Relaxed structures from a DFT study of a neutral In atom on Si's site in clean Si(001)-2×1, with its top layer of Ge

They can include metastable forms and reference structures, such as a clean host or a free molecule. Learned potentials proposed many of the starting structures, and made any amorphous part.

A slab (Ge16H32InSi207, net moment 1 μB), relaxed in r2SCAN+rVV10 with the first 64 atoms held:
256
Lattice="15.3748 0 0 0 15.3748 0 0 0 32.5" pbc="T T F"
H 1.133 1.922 6
H 2.711 1.922 6
H 4.977 1.922 6
H 6.554 1.922 6
H 8.82 1.922 6
H 10.398 1.922 6
H 12.664 1.922 6
H 14.242 1.922 6
H 1.133 5.766 6
H 2.711 5.766 6
H 4.977 5.766 6
H 6.554 5.766 6
H 8.82 5.766 6
H 10.398 5.766 6
H 12.664 5.766 6
H 14.242 5.766 6
H 1.133 9.609 6
H 2.711 9.609 6
H 4.977 9.609 6
H 6.554 9.609 6
H 8.82 9.609 6
H 10.398 9.609 6
H 12.664 9.609 6
H 14.242 9.609 6
H 1.133 13.453 6
H 2.711 13.453 6
H 4.977 13.453 6
H 6.554 13.453 6
H 8.82 13.453 6
H 10.398 13.453 6
H 12.664 13.453 6
H 14.242 13.453 6
Si 0 1.922 6.968
Si 3.844 1.922 6.968
Si 7.687 1.922 6.968
Si 11.531 1.922 6.968
Si 0 5.766 6.968
Si 3.844 5.766 6.968
Si 7.687 5.766 6.968
Si 11.531 5.766 6.968
Si 0 9.609 6.968
Si 3.844 9.609 6.968
Si 7.687 9.609 6.968
Si 11.531 9.609 6.968
Si 0 13.453 6.968
Si 3.844 13.453 6.968
Si 7.687 13.453 6.968
Si 11.531 13.453 6.968
Si 0 0 8.327
Si 3.844 0 8.327
Si 7.687 0 8.327
Si 11.531 0 8.327
Si 0 3.844 8.327
Si 3.844 3.844 8.327
Si 7.687 3.844 8.327
Si 11.531 3.844 8.327
Si 0 7.687 8.327
Si 3.844 7.687 8.327
Si 7.687 7.687 8.327
Si 11.531 7.687 8.327
Si 0 11.531 8.327
Si 3.844 11.531 8.327
Si 7.687 11.531 8.327
Si 11.531 11.531 8.327
Si 1.923 0.003 9.684
Si 5.766 0.002 9.689
Si 13.454 0.001 9.689
Si 1.923 3.847 9.684
Si 5.755 3.83 9.673
Si 9.619 3.832 9.672
Si 13.452 3.847 9.691
Si 1.922 7.69 9.685
Si 5.768 7.688 9.691
Si 9.605 7.685 9.691
Si 13.452 7.689 9.692
Si 1.922 11.534 9.684
Si 9.615 11.539 9.678
Si 13.452 11.531 9.691
Si 5.754 11.55 9.673
Si 9.612 15.373 9.684
Si 1.928 1.925 11.042
Si 9.616 1.918 11.044
Si 5.757 5.739 11.023
Si 9.619 5.742 11.026
Si 1.924 5.768 11.044
Si 1.92 9.613 11.043
Si 5.751 9.637 11.023
Si 9.613 9.621 11.036
Si 1.926 13.456 11.042
Si 9.615 13.454 11.047
Si 5.774 1.921 11.054
Si 13.459 1.924 11.052
Si 13.45 5.768 11.058
Si 13.447 9.61 11.057
Si 5.772 13.458 11.056
Si 13.458 13.455 11.053
Si 7.68 5.636 12.329
Si 7.666 9.754 12.334
Si 0.013 1.925 12.408
Si 3.845 1.926 12.407
Si 7.703 1.897 12.413
Si 11.534 1.925 12.409
Si 0.008 5.77 12.41
Si 3.845 5.766 12.405
Si 11.52 5.771 12.418
Si 0.004 9.613 12.41
Si 3.838 9.623 12.405
Si 11.519 9.609 12.421
Si 0.012 13.457 12.408
Si 3.843 13.461 12.408
Si 7.7 13.482 12.415
Si 11.533 13.456 12.41
Si 0.016 0.004 13.77
Si 3.842 0.006 13.77
Si 7.707 0.003 13.778
Si 11.53 0.004 13.771
Si 0.024 3.847 13.77
Si 3.849 3.848 13.768
Si 7.718 3.805 13.759
Si 11.539 3.846 13.772
Si 0.016 7.692 13.77
Si 3.806 7.695 13.762
In 7.744 7.682 13.778
Si 11.558 7.69 13.791
Si 0.021 11.536 13.77
Si 3.846 11.54 13.77
Si 11.536 11.536 13.773
Si 7.712 11.576 13.768
Si 5.773 0.009 15.113
Si 13.461 0.006 15.113
Si 1.939 3.848 15.149
Si 5.786 3.848 15.102
Si 13.472 3.848 15.113
Si 13.479 7.692 15.119
Si 5.779 11.547 15.11
Si 13.469 11.537 15.115
Si 1.93 0.007 15.15
Si 9.622 0.006 15.156
Si 9.629 3.855 15.151
Si 1.908 7.696 15.153
Si 5.61 7.711 15.216
Si 1.935 11.541 15.151
Si 9.628 11.532 15.155
Si 9.75 7.696 15.281
Si 1.938 1.928 16.52
Si 5.782 1.932 16.464
Si 9.631 1.931 16.52
Si 13.471 1.927 16.466
Si 1.946 5.77 16.518
Si 5.787 5.758 16.476
Si 13.478 5.768 16.47
Si 1.943 9.62 16.52
Si 5.772 9.642 16.492
Si 13.474 9.618 16.471
Si 1.937 13.461 16.521
Si 5.779 13.463 16.467
Si 9.63 13.456 16.522
Si 13.469 13.459 16.467
Si 9.675 5.75 16.563
Si 9.672 9.636 16.565
Si 7.679 1.933 17.85
Si 3.89 1.929 17.853
Si 11.582 1.928 17.859
Si 15.364 1.929 17.855
Si 11.608 5.746 17.893
Si 3.886 5.764 17.868
Si 7.692 5.776 17.853
Si 15.371 5.769 17.855
Si 3.877 9.637 17.879
Si 7.687 9.618 17.856
Si 11.605 9.642 17.894
Si 15.367 9.622 17.857
Si 3.887 13.466 17.856
Si 7.677 13.46 17.851
Si 11.58 13.461 17.86
Si 15.362 13.462 17.855
Si 3.93 0.01 19.217
Si 7.684 0.009 19.209
Si 11.621 0.007 19.219
Si 15.37 0.008 19.216
Si 3.89 3.841 19.223
Si 11.601 3.833 19.242
Si 15.334 3.848 19.219
Si 7.648 3.853 19.213
Si 0.003 7.695 19.211
Si 3.94 7.697 19.214
Si 7.69 7.696 19.213
Si 11.631 7.694 19.221
Si 7.645 11.54 19.215
Si 15.331 11.544 19.221
Si 3.883 11.557 19.232
Si 11.599 11.556 19.244
Si 1.967 0.01 20.483
Si 9.655 0.009 20.479
Si 1.919 3.849 20.487
Si 9.612 3.849 20.482
Si 1.971 7.696 20.481
Si 9.662 7.695 20.48
Si 1.913 11.549 20.494
Si 9.61 11.543 20.483
Si 5.816 0.011 20.661
Si 13.505 0.009 20.67
Si 13.465 3.841 20.686
Si 5.766 3.852 20.663
Si 5.82 7.697 20.663
Si 13.51 7.696 20.67
Si 5.764 11.544 20.666
Si 13.462 11.552 20.688
Si 1.947 1.927 21.829
Si 9.634 1.929 21.823
Si 1.949 5.773 21.824
Si 9.637 5.773 21.821
Si 1.949 9.619 21.823
Si 9.637 9.618 21.82
Si 1.943 13.469 21.835
Si 9.633 13.464 21.824
Si 5.794 1.931 22.055
Si 13.487 1.923 22.074
Si 5.793 5.775 22.054
Si 13.485 5.774 22.063
Si 5.793 9.619 22.054
Si 13.485 9.618 22.063
Si 5.793 13.465 22.057
Si 13.487 13.471 22.076
Si 3.796 1.806 23.323
Si 11.478 1.803 23.326
Si 0.11 2.053 23.34
Si 7.79 2.059 23.325
Si 0.108 5.645 23.33
Si 7.792 5.646 23.321
Si 3.796 5.906 23.324
Si 11.481 5.905 23.325
Si 3.794 9.493 23.322
Si 11.48 9.492 23.323
Si 0.108 9.745 23.33
Si 7.792 9.746 23.321
Si 0.107 13.34 23.346
Si 7.79 13.336 23.326
Si 3.796 13.595 23.326
Si 11.477 13.595 23.328
Ge 8.649 0.01 24.14
Ge 2.936 3.856 24.137
Ge 10.619 3.855 24.135
Ge 0.973 7.695 24.139
Ge 8.651 7.696 24.133
Ge 2.936 11.544 24.136
Ge 10.618 11.542 24.134
Ge 0.981 0.009 24.157
Ge 3.364 0.014 24.941
Ge 11.027 0.012 24.941
Ge 0.559 3.854 24.943
Ge 8.239 3.854 24.935
Ge 3.352 7.7 24.936
Ge 11.03 7.699 24.935
Ge 0.56 11.536 24.943
Ge 8.239 11.539 24.934
